Relaxed surfaces of Y6Ni23 (R3m)

Miller indices refer to the conventional cell with roughly a = 4.9 Å, c = 59.5 Å. A slab's termination, or an adsorbate's site, needn't be the most stable one. Unless it was free, the lattice is the bulk crystal's, which may come from another functional.

A (0001) slab (46 Ni and 12 Y atoms, net moment 16.4 μB), relaxed in r2SCAN with the first 32 atoms held:
58
Lattice="4.8659 0 0 0 8.428 0 0 0 34.9746" pbc="T T F"
Y 2.433 1.405 11.9
Y 0 5.619 11.9
Ni 0 1.405 13.672
Ni 1.216 3.511 13.672
Ni 3.65 3.511 13.672
Ni 2.433 5.619 13.672
Ni 1.217 7.725 13.672
Ni 3.649 7.725 13.672
Ni 0 0 15.626
Ni 0 2.809 15.622
Ni 2.433 4.214 15.626
Ni 2.433 7.023 15.622
Y 2.433 1.405 15.661
Y 0 5.619 15.661
Ni 0 1.404 17.584
Ni 1.217 3.512 17.584
Ni 3.649 3.512 17.584
Ni 2.433 5.618 17.584
Ni 1.216 7.726 17.584
Ni 3.65 7.726 17.584
Ni 0 0 19.545
Y 2.433 1.405 19.483
Ni 0 2.809 19.541
Ni 2.433 4.214 19.545
Y 0 5.619 19.483
Ni 2.433 7.023 19.541
Ni 0 1.396 21.48
Ni 1.224 3.516 21.48
Ni 3.642 3.516 21.48
Ni 2.433 5.61 21.48
Ni 1.209 7.73 21.48
Ni 3.657 7.73 21.48
Ni 0 8.407 7.887
Y 2.433 1.407 8.262
Y 0 5.615 8.329
Ni 0 1.423 9.757
Ni 1.218 3.522 9.77
Ni 3.648 3.522 9.77
Ni 2.433 5.611 9.792
Ni 1.225 7.713 9.78
Ni 3.641 7.713 9.78
Ni 0 0.01 11.706
Ni 0 2.816 11.691
Ni 2.433 4.205 11.7
Ni 2.433 7.016 11.702
Y 0 5.626 23.235
Y 2.433 1.399 23.256
Ni 0 2.798 23.38
Ni 2.433 7.035 23.391
Ni 1.255 3.545 25.228
Ni 3.611 3.545 25.228
Ni 2.433 5.601 25.218
Ni 1.193 7.732 25.249
Ni 3.673 7.732 25.249
Ni 0 1.353 25.261
Y 0 5.624 26.708
Y 2.433 1.409 26.792
Ni 0 2.842 27.079

A (0001) slab (23 Ni and 6 Y atoms, net moment 7.3 μB), relaxed in r2SCAN with the first 12 atoms held:
29
Lattice="4.8659 0 0 -2.433 4.214 0 0 0 33.0954" pbc="T T F"
Ni 0 0 13.732
Ni 2.433 1.405 13.744
Y 0 2.809 13.948
Ni 1.216 0.702 15.72
Ni 3.65 0.702 15.72
Ni 2.433 2.81 15.72
Ni 0 0 17.67
Ni 2.433 1.405 17.674
Y 0 2.809 17.709
Ni 1.217 0.703 19.632
Ni 3.649 0.703 19.632
Ni 2.433 2.808 19.632
Ni -1.212 2.109 7.771
Ni 1.212 2.109 7.771
Ni 0 4.209 7.771
Y 0 0 8.918
Ni 2.433 1.405 9.743
Y 0 2.809 10.414
Ni 1.211 0.699 11.788
Ni 3.654 0.699 11.788
Ni 2.433 2.815 11.788
Y 0 2.809 21.497
Ni 0 0 21.591
Ni 2.433 1.405 21.608
Ni 1.222 0.706 23.538
Ni 3.644 0.706 23.538
Ni 2.433 2.803 23.538
Y 0 2.809 25.144
Ni 0 0 25.423

A (10-11) slab (69 Ni and 18 Y atoms, net moment 22.4 μB), relaxed in r2SCAN with the first 33 atoms held:
87
Lattice="4.8659 0 0 -2.433 19.7247 0 0 0 27.7687" pbc="T T F"
Ni 0 8.095 11.576
Y 2.433 6.177 11.712
Ni 0 4.193 11.853
Y 2.433 2.426 11.98
Ni 0 0.27 12.132
Y 0 18.667 12.229
Ni 0 10.151 12.837
Ni 0 6.242 13.116
Ni -1.196 15.917 13.117
Ni 1.196 15.917 13.117
Ni 0 2.323 13.396
Ni -1.209 12.131 13.395
Ni 1.209 12.131 13.395
Ni 1.216 8.245 13.676
Ni 3.65 8.245 13.676
Ni 2.433 18.011 13.684
Ni 1.217 4.344 13.956
Ni 3.649 4.344 13.956
Ni 2.433 14.094 13.963
Ni 1.218 0.42 14.236
Ni 3.648 0.42 14.236
Ni 2.433 10.247 14.238
Ni 2.433 6.338 14.517
Ni 2.433 2.41 14.798
Y 0 17.434 15.133
Ni 2.433 16.07 15.254
Y 0 14.004 15.378
Ni 2.433 12.282 15.51
Y 0 10.289 15.643
Ni 2.433 8.395 15.78
Y 0 6.477 15.915
Ni 2.433 4.494 16.057
Y 0 2.726 16.183
Ni 2.433 3.868 7.81
Y 2.433 18.159 7.781
Y 0 2.081 7.933
Ni 0 19.71 7.962
Ni 2.433 9.87 8.835
Ni 2.433 5.896 9.032
Ni -1.245 15.68 8.986
Ni 1.245 15.68 8.986
Ni 2.433 1.982 9.194
Ni -1.252 11.882 9.319
Ni 1.252 11.882 9.319
Ni 0 17.717 9.316
Ni 1.253 7.933 9.562
Ni 3.613 7.933 9.562
Ni 0 13.818 9.711
Ni 1.216 4.003 9.806
Ni 3.649 4.003 9.806
Ni 0 9.932 9.786
Ni 1.183 0.049 9.953
Ni 3.683 0.049 9.953
Ni 0 6.013 10.115
Ni 0 2.067 10.615
Y 2.433 17.175 10.886
Ni 0 15.797 11.049
Y 2.433 13.75 11.208
Ni 0 11.956 11.311
Y 2.433 10.008 11.455
Ni 2.433 0.628 16.374
Y 2.433 18.971 16.475
Ni 2.433 10.444 17.021
Ni 2.433 6.555 17.29
Ni -1.255 16.355 17.369
Ni 1.255 16.355 17.369
Ni -1.222 12.419 17.562
Ni 1.222 12.419 17.562
Ni 2.433 2.672 17.917
Ni 1.225 8.555 17.88
Ni 3.641 8.555 17.88
Ni 0 18.364 18.046
Ni 1.19 4.681 18.126
Ni 3.676 4.681 18.126
Ni 0 14.438 18.116
Ni 1.203 0.686 18.431
Ni 3.663 0.686 18.431
Ni 0 10.548 18.465
Ni 0 6.639 18.694
Ni 0 2.698 18.8
Y 2.433 14.396 19.229
Ni 0 16.402 19.376
Ni 0 12.603 19.582
Y 2.433 18.019 19.584
Y 2.433 10.618 19.719
Y 2.433 6.798 19.896
Ni 0 8.667 19.896

A (01-12) slab (69 Ni and 18 Y atoms, net moment 22.9 μB), relaxed in r2SCAN with the first 32 atoms held:
87
Lattice="4.8659 0 0 0 19.8742 0 0 0 27.6867" pbc="T T F"
Ni 0 5.397 11.693
Ni 1.224 11.296 11.822
Ni 3.642 11.296 11.822
Y 2.433 17.931 12.064
Ni 0 9.277 12.247
Ni 0 19.249 12.251
Ni 1.237 15.056 12.351
Ni 3.629 15.056 12.351
Y 2.433 1.514 12.558
Ni 0 3.269 12.808
Ni 0 13.094 12.792
Y 2.433 5.237 13.089
Ni 0 16.982 13.348
Ni 0 7.141 13.362
Y 2.433 9.021 13.63
Ni 0 1.114 13.92
Ni 0 10.997 13.921
Y 2.433 12.707 14.156
Ni 1.218 18.951 14.339
Ni 3.648 18.951 14.339
Ni 0 5.003 14.475
Ni 0 14.753 14.472
Y 2.433 16.112 14.642
Ni 1.217 2.971 14.894
Ni 3.649 2.971 14.894
Ni 0 8.883 15.029
Ni 2.433 0.903 15.308
Ni 1.216 6.843 15.447
Ni 3.65 6.843 15.447
Ni 2.433 4.801 15.865
Ni 1.209 10.701 15.993
Ni 3.657 10.701 15.993
Y 0 18.373 7.611
Ni 1.178 11.836 7.83
Ni 3.687 11.836 7.83
Ni 2.433 19.86 8.122
Ni 2.433 9.838 8.24
Ni 1.19 15.69 8.274
Ni 3.676 15.69 8.274
Y 0 2.026 8.48
Ni 2.433 13.698 8.547
Ni 2.433 3.839 8.722
Y 0 5.83 9.027
Ni 2.433 17.623 9.023
Ni 2.433 7.748 9.239
Y 0 9.711 9.5
Ni 2.433 1.697 9.743
Ni 2.433 11.618 9.802
Y 0 13.364 10.016
Ni 1.184 19.506 10.081
Ni 3.682 19.506 10.081
Ni 2.433 5.588 10.289
Ni 2.433 15.366 10.302
Y 0 16.764 10.438
Ni 1.204 3.557 10.721
Ni 3.662 3.557 10.721
Ni 2.433 9.467 10.85
Ni 0 1.476 11.137
Ni 1.208 7.432 11.265
Ni 3.658 7.432 11.265
Y 0 17.315 16.279
Ni 2.433 8.678 16.427
Ni 2.433 18.687 16.466
Ni 1.175 14.569 16.603
Ni 3.691 14.569 16.603
Y 0 0.905 16.713
Ni 2.433 12.548 16.945
Ni 2.433 2.667 17.004
Y 0 4.636 17.233
Ni 2.433 6.526 17.523
Ni 2.433 16.391 17.68
Y 0 8.392 17.767
Ni 2.433 10.412 18.015
Y 0 12.239 18.056
Ni 2.433 0.486 18.414
Ni 1.205 18.31 18.49
Ni 3.661 18.31 18.49
Ni 2.433 14.201 18.575
Ni 2.433 4.418 18.92
Ni 1.186 2.407 19.004
Ni 3.68 2.407 19.004
Ni 2.433 8.349 19.075
Y 0 15.734 19.125
Ni 0 0.318 19.246
Ni 1.19 6.355 19.497
Ni 3.676 6.355 19.497
Ni 0 4.308 19.811

A (10-14) slab (69 Ni and 18 Y atoms, net moment 23.1 μB), relaxed in r2SCAN with the first 31 atoms held:
87
Lattice="4.8659 0 0 0 20.4612 0 0 0 28.2941" pbc="T T F"
Y 0 15.236 12.057
Y 2.433 20.31 12.069
Ni 0 3.396 12.517
Ni 2.433 13.578 12.54
Ni 1.217 5.489 12.65
Ni 3.649 5.489 12.65
Ni 2.433 7.557 12.79
Y 0 11.655 13.08
Ni 1.237 17.801 13.504
Ni 3.629 17.801 13.504
Ni 2.433 9.829 13.602
Ni 0 19.966 13.628
Ni 1.218 1.707 13.731
Ni 3.648 1.707 13.731
Ni 2.433 3.77 13.871
Y 0 7.98 14.129
Ni 2.433 12.1 14.414
Ni 1.224 14.153 14.553
Ni 3.642 14.153 14.553
Ni 2.433 6.067 14.675
Ni 0 16.19 14.706
Y 0 4.364 15.162
Y 2.433 19.7 15.165
Ni 2.433 8.331 15.49
Ni 1.217 10.407 15.627
Ni 3.649 10.407 15.627
Ni 0 18.389 15.564
Ni 2.433 2.285 15.754
Ni 0 12.482 15.765
Y 0 1.006 16.121
Y 2.433 16.393 16.109
Ni 2.433 20.458 7.744
Y 0 19.056 7.861
Ni 2.433 2.253 8.612
Ni 1.24 4.356 8.708
Ni 3.626 4.356 8.708
Ni 0 6.43 8.857
Y 2.433 10.42 9.242
Ni 2.433 18.773 9.444
Ni 1.184 16.715 9.496
Ni 3.682 16.715 9.496
Ni 0 2.524 9.594
Ni 0 8.648 9.603
Ni 1.205 0.458 9.669
Ni 3.661 0.458 9.669
Y 2.433 6.708 10.114
Ni 0 10.951 10.369
Ni 0 4.879 10.642
Ni 1.196 12.986 10.572
Ni 3.67 12.986 10.572
Ni 2.433 15.001 10.563
Y 2.433 3.18 11.133
Y 0 18.547 11.075
Ni 0 7.161 11.425
Ni 2.433 17.214 11.502
Ni 1.22 9.233 11.569
Ni 3.646 9.233 11.569
Ni 0 1.154 11.654
Ni 2.433 11.311 11.72
Ni 2.433 4.554 16.572
Ni 0 14.703 16.584
Ni 1.222 6.649 16.706
Ni 3.644 6.649 16.706
Ni 0 8.713 16.85
Y 2.433 12.8 17.11
Ni 0 11.003 17.637
Ni 1.179 19.107 17.568
Ni 3.687 19.107 17.568
Ni 2.433 0.755 17.801
Ni 1.212 2.866 17.794
Ni 3.654 2.866 17.794
Ni 0 4.894 17.891
Y 2.433 9.187 18.144
Ni 1.221 15.275 18.52
Ni 3.644 15.275 18.52
Ni 0 7.205 18.67
Ni 0 13.268 18.657
Ni 2.433 17.387 18.683
Y 2.433 5.435 19.036
Y 0 0.746 19.371
Ni 0 9.41 19.408
Ni 2.433 19.573 19.519
Ni 1.241 11.472 19.576
Ni 3.625 11.472 19.576
Ni 2.433 13.566 19.681
Y 0 17.535 19.717
Ni 2.433 15.832 20.425
